Relaxed structures from a DFT study of these cases:
- W on In's site with added H near the interface of amorphous HfO2 on amorphous In3GaZn2O8
- W on In's site near the interface of amorphous HfO2 on amorphous In3GaZn2O8

They can include metastable forms and reference structures, such as a clean host or a free molecule. Learned potentials proposed many of the starting structures, and made any amorphous part.

A periodic cell (Ga10HHf40In29O160WZn20, charge +4), relaxed in r2SCAN:
261
Lattice="11 0 0 0 11 0 0 0 26.6804" pbc="T T T"
O 7.928 0.973 0.008
In 1.688 9.248 0.259
O 4.36 5.762 0.36
O 5.035 0.082 0.552
Ga 0.826 4.113 0.697
O 3.448 8.299 0.733
In 9.676 1.801 0.923
O 10.454 5.437 0.918
Zn 5.053 1.944 1.08
O 0.284 7.815 1.186
O 7.05 5.397 1.421
Zn 6.929 7.485 1.545
O 7.424 9.658 1.469
In 9.616 9.388 1.809
In 1.931 0.964 1.889
O 0.592 2.616 1.876
O 0.698 10.255 1.887
O 1.903 5.081 1.96
In 4.845 9.569 1.955
Zn 7.195 0.5 2.108
In 3.606 6.577 2.088
O 8.763 7.432 2.301
O 3.568 2.19 2.424
Zn 5.883 4.231 2.367
In 8.865 5.224 2.404
Ga 0.667 6.45 2.436
O 9.196 0.425 2.471
O 6.419 2.386 2.508
O 5.321 7.693 2.798
O 9.169 3.197 2.947
O 3.125 10.458 2.968
Zn 3.058 3.858 3.214
O 2.046 7.359 3.319
O 4.587 5.103 3.474
O 5.816 10.801 3.531
O 10.545 5.74 3.731
In 1.513 9.295 3.674
Zn 4.243 0.911 3.843
In 0.107 3.456 3.864
Zn 7.635 2.453 4.005
O 10.312 9.186 3.974
O 0.642 1.332 4.278
O 7.834 5.623 4.327
In 9.895 0.195 4.466
In 9.135 7.45 4.501
In 5.683 6.684 4.649
O 1.922 3.983 4.755
O 8.009 0.795 5.062
O 7.199 8.119 5.053
In 6.605 10.022 5.315
O 3.502 1.379 5.523
O 3.738 7.012 5.672
O 7.097 3.148 5.815
O 1.804 9.525 5.77
H 9.699 2.583 5.944
O 10.162 3.426 5.859
Ga 7.783 4.833 5.971
In 1.541 0.993 6.138
In 2.661 5.289 6.121
O 6.134 5.605 6.423
O 4.705 9.776 6.403
O 9.917 7.833 6.464
Ga 3.278 8.579 6.506
O 10.585 0.161 6.574
Zn 0.199 9.197 6.899
Ga 4.212 0.471 6.977
Zn 5.389 3.578 6.96
In 7.552 1.442 7.103
O 7.443 10.37 7.239
O 0.809 5.237 7.375
O 8.984 5.197 7.351
O 5.506 1.635 7.485
O 3.724 4.325 7.556
W 10.633 3.936 7.801
O 2.623 0.437 7.94
O 0.815 2.543 7.908
Ga 9.145 7.021 7.876
O 9.14 2.475 8.039
Zn 6.164 6.179 8.214
O 2.723 8.128 8.215
In 10.168 0.461 8.608
O 7.553 7.487 8.701
O 6.293 4.159 8.786
O 0.42 9.725 8.825
Zn 1.454 6.877 9.1
In 6.947 9.573 9.058
O 10.42 6.97 9.236
Zn 2.117 1.927 9.385
Zn 5.422 1.293 9.529
O 10.247 4.264 9.539
In 2.599 9.807 9.528
O 4.939 10.385 9.539
O 7.339 1.315 9.6
In 4.262 4.476 9.624
O 8.966 10.039 9.746
In 7.932 3.408 9.766
O 3.977 2.449 9.886
O 5.232 6.452 9.887
O 2.588 5.699 10.204
Ga 10.464 8.847 10.288
O 10.41 1.248 10.479
O 2.271 0.454 10.733
O 1.23 8.064 10.733
Ga 9.828 6.037 10.81
O 8.104 5.255 11.024
O 1.617 2.981 11.115
In 6.996 7.035 11.059
O 6.579 9.05 11.102
In 3.75 7.175 11.224
In 8.498 0.606 11.251
O 9.134 7.718 11.306
O 3.498 9.162 11.531
Ga 5.119 10.109 11.571
O 8.529 2.753 11.705
In 10.637 2.988 11.78
Zn 0.764 0.368 11.881
In 3.554 1.923 11.94
O 4.045 4.111 12.028
O 5.436 0.897 12.119
In 2.007 4.789 12.088
O 10.835 5.191 12.079
O 10.754 9.718 12.087
O 5.418 6.75 12.565
In 1.313 8.367 12.815
Zn 8.049 4.222 12.903
O 7.989 10.69 12.984
O 2.591 6.593 13.113
In 9.107 8.833 13.134
O 10.767 1.427 13.18
Ga 4.964 5.089 13.273
O 2.577 0.971 13.525
O 5.185 9.859 13.618
O 6.385 4.067 13.737
O 10.677 7.463 13.809
O 1.143 3.862 13.856
O 7.718 7.633 13.991
Zn 5.878 8.063 14.011
Hf 6.353 0.416 14.237
O 9.219 4.534 14.373
Hf 10.961 5.571 14.388
Zn 3.375 10.365 14.354
Hf 1.184 1.972 14.738
O 2.252 8.748 14.652
Zn 9.79 0.676 14.788
O 5.179 1.92 15.048
O 4.309 5.284 14.993
O 8.072 0.344 15.393
Hf 3.143 6.996 15.378
O 0.518 10.929 15.374
Zn 8.272 6.719 15.561
O 10.437 2.402 15.675
O 4.903 7.981 15.665
Hf 5.829 3.876 15.754
O 1.481 5.885 15.788
O 5.827 10.748 16.145
O 2.474 2.409 16.205
O 9.988 5.935 16.221
O 7.489 2.755 16.318
O 3.101 10.728 16.281
Hf 9.237 3.846 16.44
O 6.978 5.415 16.358
Hf 1.371 9.713 16.711
Hf 4.35 1.199 16.847
O 7.655 7.941 17.02
O 2.497 7.816 17.243
Hf 5.825 8.934 17.212
Hf 7.805 0.901 17.328
O 4.704 3.386 17.328
O 10.808 8.269 17.359
O 0.138 4.113 17.577
Hf 0.648 6.394 17.646
O 9.508 10.677 17.649
Hf 2.016 3.313 17.914
O 9.239 2.079 18.232
O 8.627 4.637 18.213
O 5.96 1.259 18.299
Hf 7.077 6.013 18.344
Hf 9.056 8.798 18.331
O 5.319 7.378 18.412
O 4.507 9.904 18.517
O 7.243 10.024 18.505
O 1.306 10.655 18.48
O 3.371 1.877 18.658
O 2.198 5.182 18.689
O 0.894 2.126 19.109
Hf 10.492 0.557 19.235
Hf 5.256 2.986 19.435
Hf 10.058 3.675 19.433
O 5.998 4.806 19.355
Hf 3.642 8.15 19.403
O 10.695 5.877 19.488
O 8.348 7.179 19.477
O 1.527 7.721 19.729
O 10.034 9.47 19.988
Hf 5.925 10.706 20.038
Hf 2.524 0.665 20.087
O 6.848 2.402 20.483
Hf 1.553 5.774 20.623
O 3.652 6.558 20.646
O 4.535 1.033 20.717
O 9.831 1.94 20.698
O 2.742 9.707 20.744
O 8.742 4.503 20.751
O 5.104 9.029 20.901
O 0.651 0.18 21
O 0.514 3.984 21.015
O 4.319 3.673 21.138
Hf 9.314 6.356 21.135
Hf 0.727 9.067 21.184
O 7.356 10.656 21.387
O 2.322 1.917 21.708
O 0.136 6.976 21.869
Hf 7.501 3.448 21.972
Hf 0.34 2.133 22.058
O 8.039 7.615 22.087
Hf 4.439 5.476 22.201
O 6.449 5.181 22.391
O 2.295 5.605 22.518
Hf 4.17 2.145 22.648
Hf 3.939 9.134 22.597
Hf 8.219 9.522 22.668
O 1.993 8.559 22.824
O 10.234 9.395 22.797
O 4.234 0.033 23.12
O 8.899 5.397 23.106
O 6.214 2.335 23.257
O 8.915 2.595 23.271
O 4.827 7.356 23.271
O 4.074 4.051 23.629
O 0.631 0.653 23.718
O 0.463 3.229 23.798
Hf 7.282 6.581 23.794
Hf 1.418 6.846 23.782
O 7.277 8.636 24.273
O 8.631 10.899 24.293
Hf 9.745 4.169 24.498
O 3.235 1.833 24.563
Hf 7.533 1.704 24.689
Hf 10.534 10.247 24.671
O 10.994 5.875 24.869
O 3.779 9.196 24.859
O 6.158 0.177 24.963
O 5.792 5.806 25.015
O 2.844 6.296 25.057
Hf 1.206 1.898 25.244
O 0.6 8.471 25.238
Hf 4.149 0.118 25.259
O 8.072 3.513 25.484
O 8.442 6.321 25.533
Hf 3.885 4.338 25.593
Hf 4.524 7.388 25.591
Hf 7.318 9.849 26.061
O 10.855 0.574 26.187
O 10.619 3.146 26.193
Hf 10.136 7.078 26.243
O 2.193 3.515 26.283
Zn 6.824 4.725 26.304
O 9.31 9.087 26.265
O 5.338 3.206 26.376
O 2.386 0.296 26.491
O 6.052 8.292 26.608

A periodic cell (Ga10HHf40In29O160WZn20, charge +4), relaxed in r2SCAN:
261
Lattice="11 0 0 0 11 0 0 0 26.6804" pbc="T T T"
O 7.939 0.979 0.011
In 1.692 9.254 0.265
O 4.368 5.772 0.36
O 5.046 0.085 0.554
Ga 0.831 4.111 0.71
O 3.451 8.303 0.741
In 9.685 1.8 0.933
O 10.465 5.446 0.923
Zn 5.075 1.944 1.087
O 0.287 7.827 1.194
O 7.055 5.399 1.422
Zn 6.936 7.489 1.545
O 7.44 9.669 1.478
In 9.624 9.401 1.824
In 1.944 0.973 1.881
O 0.6 2.621 1.897
O 0.701 10.265 1.897
O 1.913 5.091 1.957
In 4.846 9.57 1.953
Zn 7.204 0.496 2.144
In 3.619 6.58 2.093
O 8.769 7.443 2.305
O 3.583 2.19 2.427
Zn 5.901 4.225 2.38
In 8.874 5.231 2.394
Ga 0.679 6.457 2.435
O 9.207 0.438 2.494
O 6.429 2.377 2.533
O 5.337 7.699 2.81
O 9.178 3.21 2.951
O 3.127 10.466 2.966
Zn 3.059 3.86 3.203
O 2.055 7.365 3.322
O 4.595 5.102 3.469
O 5.812 10.774 3.542
O 10.547 5.766 3.733
In 1.52 9.301 3.676
Zn 4.255 0.91 3.846
In 0.091 3.456 3.907
Zn 7.671 2.462 4.02
O 10.314 9.201 4.009
O 0.632 1.354 4.313
O 7.816 5.622 4.303
In 9.892 0.222 4.503
In 9.158 7.441 4.494
In 5.695 6.68 4.648
O 1.935 3.982 4.747
O 7.977 0.763 5.045
O 7.239 8.098 5.112
In 6.618 10.002 5.324
O 3.519 1.357 5.535
O 3.758 7.002 5.673
O 7.115 3.144 5.827
O 1.846 9.51 5.767
O 10.203 3.618 5.883
Ga 7.774 4.843 5.95
In 1.555 1.002 6.141
In 2.681 5.269 6.129
O 6.116 5.587 6.418
O 4.739 9.765 6.444
O 10.069 7.663 6.468
Ga 3.311 8.563 6.515
O 10.624 0.103 6.591
H 0.251 6.161 6.847
Zn 0.254 9.152 6.882
Ga 4.212 0.459 7.004
Zn 5.394 3.569 6.97
In 7.554 1.432 7.064
O 0.795 5.487 7.319
O 7.516 10.358 7.255
O 8.924 5.221 7.355
O 5.517 1.623 7.484
O 3.731 4.315 7.573
W 10.459 3.753 7.654
O 2.603 0.442 7.946
O 0.946 2.751 7.858
Ga 9.113 7.021 7.889
O 9.243 2.356 7.956
Zn 6.145 6.168 8.214
O 2.735 8.123 8.219
In 10.107 0.303 8.604
O 7.522 7.493 8.671
O 6.298 4.157 8.788
O 0.403 9.641 8.828
In 6.916 9.542 9.047
Zn 1.451 6.82 9.069
O 10.392 6.976 9.242
Zn 2.129 1.943 9.371
Zn 5.472 1.303 9.535
O 10.045 4.267 9.49
In 2.572 9.783 9.539
O 4.963 10.402 9.525
O 7.401 1.381 9.551
In 4.268 4.466 9.643
In 7.915 3.468 9.839
O 8.931 9.977 9.783
O 4.001 2.433 9.887
O 5.235 6.447 9.901
O 2.589 5.675 10.2
Ga 10.456 8.757 10.302
O 10.395 1.215 10.419
O 2.26 0.448 10.718
O 1.26 8.024 10.731
Ga 9.791 5.939 10.754
O 1.619 2.973 11.089
O 8.036 5.243 11.118
In 6.977 7.032 11.12
O 6.572 9.043 11.106
In 8.484 0.597 11.243
In 3.723 7.171 11.217
O 9.13 7.651 11.316
O 3.505 9.166 11.517
Ga 5.121 10.108 11.572
O 8.52 2.722 11.743
In 10.627 2.969 11.693
Zn 0.745 0.348 11.851
In 3.558 1.911 11.931
O 4.035 4.1 12.033
O 5.459 0.898 12.095
In 1.991 4.777 12.081
O 10.816 5.153 12.06
O 10.753 9.684 12.067
O 5.377 6.753 12.584
In 1.304 8.346 12.818
Zn 8.044 4.199 12.945
O 7.999 10.677 12.983
O 10.782 1.432 13.142
O 2.575 6.578 13.114
In 9.1 8.806 13.12
Ga 4.942 5.083 13.283
O 2.592 0.974 13.521
O 5.184 9.868 13.616
O 6.364 4.06 13.749
O 10.669 7.451 13.814
O 1.16 3.87 13.865
O 7.701 7.62 13.985
Zn 5.864 8.067 14.022
Hf 6.36 0.418 14.241
O 9.211 4.538 14.398
Hf 10.959 5.559 14.388
Zn 3.37 10.363 14.352
O 2.251 8.744 14.646
Hf 1.186 1.979 14.718
Zn 9.796 0.68 14.756
O 4.298 5.281 15.007
O 5.182 1.913 15.055
O 8.079 0.362 15.386
Hf 3.137 6.994 15.382
O 0.518 10.925 15.358
Zn 8.27 6.711 15.559
O 10.439 2.401 15.656
O 4.896 7.984 15.675
Hf 5.823 3.877 15.766
O 1.477 5.884 15.791
O 5.839 10.745 16.146
O 2.468 2.391 16.202
O 9.991 5.933 16.228
O 7.487 2.76 16.329
O 3.106 10.715 16.281
Hf 9.244 3.84 16.449
O 6.966 5.421 16.366
Hf 1.365 9.717 16.706
Hf 4.348 1.19 16.849
O 7.659 7.942 17.019
O 2.491 7.816 17.243
Hf 5.829 8.933 17.216
Hf 7.809 0.902 17.326
O 4.686 3.384 17.332
O 10.809 8.271 17.36
O 0.142 4.107 17.577
Hf 0.648 6.395 17.645
O 9.51 10.678 17.649
Hf 2.024 3.31 17.909
O 9.246 2.083 18.226
O 8.63 4.639 18.218
O 5.962 1.261 18.299
Hf 7.08 6.013 18.349
Hf 9.058 8.799 18.333
O 5.323 7.381 18.42
O 4.51 9.908 18.518
O 7.247 10.026 18.508
O 1.306 10.659 18.477
O 3.372 1.871 18.659
O 2.199 5.179 18.691
O 0.9 2.13 19.114
Hf 10.496 0.56 19.233
Hf 5.255 2.984 19.437
Hf 10.064 3.678 19.437
O 5.999 4.802 19.352
Hf 3.645 8.154 19.408
O 10.7 5.877 19.491
O 8.352 7.182 19.481
O 1.531 7.724 19.735
O 10.038 9.473 19.989
Hf 5.929 10.71 20.04
Hf 2.524 0.668 20.092
O 6.849 2.402 20.485
Hf 1.558 5.775 20.623
O 3.657 6.56 20.648
O 4.537 1.037 20.72
O 9.833 1.943 20.697
O 2.744 9.712 20.747
O 8.747 4.506 20.756
O 5.105 9.034 20.903
O 0.652 0.184 21.002
O 0.515 3.986 21.022
O 4.324 3.676 21.143
Hf 9.319 6.359 21.138
Hf 0.729 9.07 21.186
O 7.357 10.658 21.392
O 2.324 1.92 21.715
O 0.14 6.979 21.872
Hf 7.504 3.449 21.972
Hf 0.34 2.137 22.061
O 8.044 7.62 22.092
Hf 4.444 5.48 22.205
O 6.455 5.185 22.394
O 2.3 5.607 22.52
Hf 3.942 9.139 22.6
Hf 4.173 2.149 22.652
Hf 8.221 9.526 22.675
O 1.997 8.564 22.829
O 10.238 9.398 22.802
O 4.24 0.038 23.124
O 8.908 5.404 23.112
O 6.219 2.34 23.261
O 8.922 2.601 23.273
O 4.828 7.362 23.273
O 4.08 4.056 23.636
O 0.635 0.657 23.722
O 0.468 3.233 23.805
Hf 7.292 6.585 23.798
Hf 1.424 6.849 23.784
O 7.281 8.641 24.281
O 8.637 10.905 24.298
Hf 9.752 4.176 24.503
O 3.239 1.837 24.568
Hf 7.542 1.71 24.692
Hf 10.539 10.251 24.675
O 0 5.882 24.874
O 3.785 9.202 24.864
O 6.165 0.185 24.967
O 5.801 5.816 25.018
O 2.85 6.302 25.06
Hf 1.211 1.903 25.246
O 0.607 8.476 25.244
Hf 4.158 0.123 25.262
O 8.077 3.521 25.485
O 8.45 6.33 25.54
Hf 3.887 4.343 25.601
Hf 4.531 7.394 25.593
Hf 7.326 9.861 26.071
O 10.865 0.577 26.194
O 10.624 3.15 26.203
Hf 10.144 7.088 26.246
O 2.199 3.515 26.294
Zn 6.826 4.729 26.305
O 9.317 9.096 26.271
O 5.342 3.214 26.386
O 2.394 0.297 26.495
O 6.053 8.306 26.621

A periodic cell (Ga10HHf40In29O160WZn20, charge +4), relaxed in r2SCAN:
261
Lattice="11 0 0 0 11 0 0 0 26.6804" pbc="T T T"
O 7.933 0.987 0.007
In 1.684 9.268 0.26
O 4.356 5.782 0.356
O 5.032 0.099 0.563
Ga 0.819 4.123 0.706
O 3.442 8.318 0.741
In 9.677 1.808 0.931
O 10.451 5.453 0.92
Zn 5.06 1.957 1.101
O 0.281 7.833 1.195
O 7.041 5.405 1.419
Zn 6.92 7.497 1.537
O 7.425 9.681 1.475
In 9.614 9.413 1.819
In 1.934 0.983 1.903
O 0.591 2.632 1.893
O 0.698 10.274 1.889
O 1.898 5.101 1.957
In 4.837 9.588 1.965
Zn 7.195 0.507 2.147
In 3.6 6.592 2.083
O 8.749 7.454 2.3
Zn 5.894 4.237 2.392
In 8.86 5.242 2.394
Ga 0.66 6.464 2.441
O 9.201 0.45 2.492
O 3.574 2.198 2.451
O 6.425 2.391 2.535
O 5.317 7.709 2.796
O 9.17 3.221 2.948
O 3.12 10.475 2.987
Zn 3.047 3.876 3.206
O 2.043 7.363 3.332
O 4.578 5.119 3.468
O 5.81 10.792 3.555
O 10.519 5.78 3.732
In 1.506 9.302 3.67
Zn 4.247 0.917 3.874
In 0.086 3.455 3.899
Zn 7.672 2.457 4.02
O 10.307 9.213 3.978
O 0.658 1.353 4.298
O 7.773 5.64 4.297
In 9.905 0.232 4.502
In 9.127 7.468 4.487
In 5.668 6.702 4.638
O 1.917 4.016 4.748
O 7.996 0.779 5.054
O 7.194 8.111 5.102
In 6.626 10.032 5.344
O 3.53 1.359 5.576
O 3.738 7.026 5.673
O 7.101 3.141 5.826
O 1.835 9.525 5.766
O 10.192 3.603 5.867
Ga 7.701 4.848 5.928
In 1.567 0.943 6.143
In 2.634 5.341 6.104
O 6.035 5.56 6.417
O 9.929 7.836 6.442
Ga 3.298 8.59 6.522
O 4.742 9.761 6.455
O 10.635 0.108 6.582
Zn 0.235 9.168 6.893
Ga 4.24 0.451 7.043
Zn 5.332 3.531 6.965
In 7.641 1.475 7.089
O 8.915 5.259 7.293
O 7.518 10.389 7.257
O 0.802 5.287 7.442
O 5.56 1.614 7.484
O 3.567 4.179 7.54
H 1.971 3.265 7.644
W 10.491 4.009 7.582
O 1.131 2.735 7.78
Ga 9.126 7.079 7.86
O 2.631 0.385 7.978
O 9.381 2.375 7.975
Zn 6.161 6.153 8.212
O 2.718 8.091 8.207
In 10.136 0.372 8.61
O 7.523 7.481 8.67
O 6.291 4.137 8.763
O 0.414 9.678 8.835
In 6.946 9.549 9.043
Zn 1.434 6.796 9.054
O 10.402 7 9.209
O 10.015 4.321 9.447
Zn 5.504 1.307 9.535
O 7.434 1.39 9.541
Zn 2.115 1.834 9.451
O 5 10.404 9.53
In 4.26 4.433 9.626
In 2.569 9.743 9.552
In 7.97 3.459 9.792
O 8.951 10.002 9.77
O 4.002 2.403 9.891
O 5.224 6.411 9.886
O 2.585 5.648 10.182
Ga 10.461 8.775 10.285
O 10.442 1.209 10.467
Ga 9.793 5.941 10.729
O 1.27 8.019 10.716
O 2.293 0.389 10.78
O 1.621 2.939 11.105
O 8.035 5.235 11.094
In 6.973 7.016 11.099
O 6.596 9.028 11.105
In 8.51 0.603 11.248
In 3.721 7.138 11.207
O 9.137 7.646 11.289
O 3.537 9.131 11.497
Ga 5.14 10.093 11.559
O 8.536 2.725 11.73
In 10.639 2.953 11.768
Zn 0.754 0.324 11.884
In 3.583 1.898 11.956
O 4.037 4.085 12.027
O 10.821 5.15 12.037
O 5.477 0.885 12.1
In 1.992 4.755 12.07
O 10.753 9.664 12.065
O 5.379 6.737 12.572
In 1.296 8.32 12.809
Zn 8.036 4.199 12.922
O 8.002 10.671 12.979
O 2.568 6.554 13.101
In 9.089 8.792 13.099
O 10.775 1.392 13.177
Ga 4.945 5.071 13.277
O 2.603 0.968 13.541
O 5.186 9.855 13.611
O 6.366 4.049 13.744
O 1.131 3.836 13.84
O 10.659 7.434 13.801
O 7.697 7.605 13.975
Zn 5.859 8.052 14.012
Hf 6.361 0.406 14.236
O 9.215 4.51 14.38
Hf 10.953 5.543 14.375
Zn 3.375 10.344 14.355
O 2.253 8.728 14.628
Hf 1.185 1.951 14.736
Zn 9.794 0.652 14.786
O 5.181 1.905 15.05
O 4.297 5.269 14.999
O 8.072 0.34 15.392
Hf 3.131 6.982 15.374
O 0.523 10.912 15.374
Zn 8.266 6.709 15.555
O 10.439 2.385 15.674
O 4.891 7.972 15.669
Hf 5.824 3.868 15.761
O 1.472 5.863 15.774
O 5.828 10.737 16.144
O 2.471 2.392 16.206
O 9.985 5.922 16.212
O 7.485 2.749 16.324
O 3.103 10.706 16.283
Hf 9.24 3.83 16.442
O 6.967 5.413 16.359
Hf 1.369 9.701 16.722
Hf 4.346 1.185 16.846
O 7.655 7.937 17.015
O 2.475 7.802 17.226
Hf 5.823 8.925 17.21
Hf 7.804 0.895 17.329
O 4.692 3.376 17.329
O 10.801 8.259 17.361
O 0.137 4.105 17.576
Hf 0.64 6.381 17.631
O 9.508 10.675 17.651
Hf 2.02 3.307 17.912
O 9.238 2.078 18.232
O 8.629 4.636 18.211
O 5.958 1.254 18.3
Hf 7.078 6.008 18.343
Hf 9.053 8.794 18.333
O 5.32 7.376 18.418
O 4.508 9.901 18.517
O 7.241 10.019 18.505
O 1.303 10.65 18.485
O 3.369 1.869 18.659
O 2.195 5.178 18.684
O 0.895 2.125 19.111
Hf 10.491 0.558 19.237
O 5.997 4.799 19.347
Hf 5.253 2.981 19.437
Hf 10.058 3.677 19.435
Hf 3.655 8.154 19.424
O 10.698 5.882 19.485
O 8.345 7.179 19.478
O 1.542 7.73 19.741
O 10.034 9.469 19.99
Hf 5.923 10.707 20.036
Hf 2.52 0.67 20.095
O 6.849 2.404 20.484
Hf 1.556 5.778 20.618
O 3.659 6.547 20.644
O 4.535 1.035 20.72
O 9.83 1.945 20.699
O 8.742 4.508 20.751
O 2.743 9.718 20.756
O 5.098 9.029 20.905
O 0.647 0.186 21.005
O 0.512 3.988 21.016
O 4.325 3.676 21.145
Hf 9.315 6.362 21.136
Hf 0.728 9.072 21.187
O 7.352 10.656 21.385
O 2.32 1.924 21.714
O 0.137 6.982 21.868
Hf 7.499 3.454 21.971
Hf 0.337 2.142 22.062
O 8.041 7.622 22.089
Hf 4.44 5.482 22.209
O 6.451 5.19 22.393
O 2.293 5.611 22.517
Hf 3.934 9.148 22.608
Hf 4.169 2.152 22.654
Hf 8.218 9.528 22.67
O 1.991 8.568 22.832
O 10.234 9.401 22.801
O 4.235 0.045 23.128
O 8.903 5.407 23.107
O 6.213 2.344 23.259
O 8.915 2.606 23.271
O 4.819 7.369 23.275
O 4.072 4.058 23.636
O 0.631 0.662 23.723
O 0.461 3.239 23.804
Hf 7.287 6.591 23.798
Hf 1.415 6.851 23.781
O 7.277 8.647 24.276
O 8.63 10.91 24.293
Hf 9.745 4.181 24.502
O 3.232 1.844 24.569
Hf 7.536 1.715 24.69
Hf 10.532 10.257 24.672
O 10.994 5.887 24.874
O 3.775 9.212 24.866
O 6.157 0.192 24.971
O 5.793 5.821 25.016
O 2.843 6.307 25.056
O 0.599 8.482 25.243
Hf 4.149 0.133 25.27
Hf 1.204 1.908 25.25
O 8.066 3.528 25.481
O 8.445 6.337 25.535
Hf 3.877 4.349 25.6
Hf 4.523 7.401 25.59
Hf 7.32 9.867 26.069
O 10.855 0.582 26.191
O 10.615 3.156 26.201
Hf 10.138 7.095 26.247
O 2.188 3.526 26.292
Zn 6.811 4.729 26.306
O 9.31 9.103 26.271
O 5.327 3.22 26.393
O 2.387 0.314 26.501
O 6.048 8.311 26.611
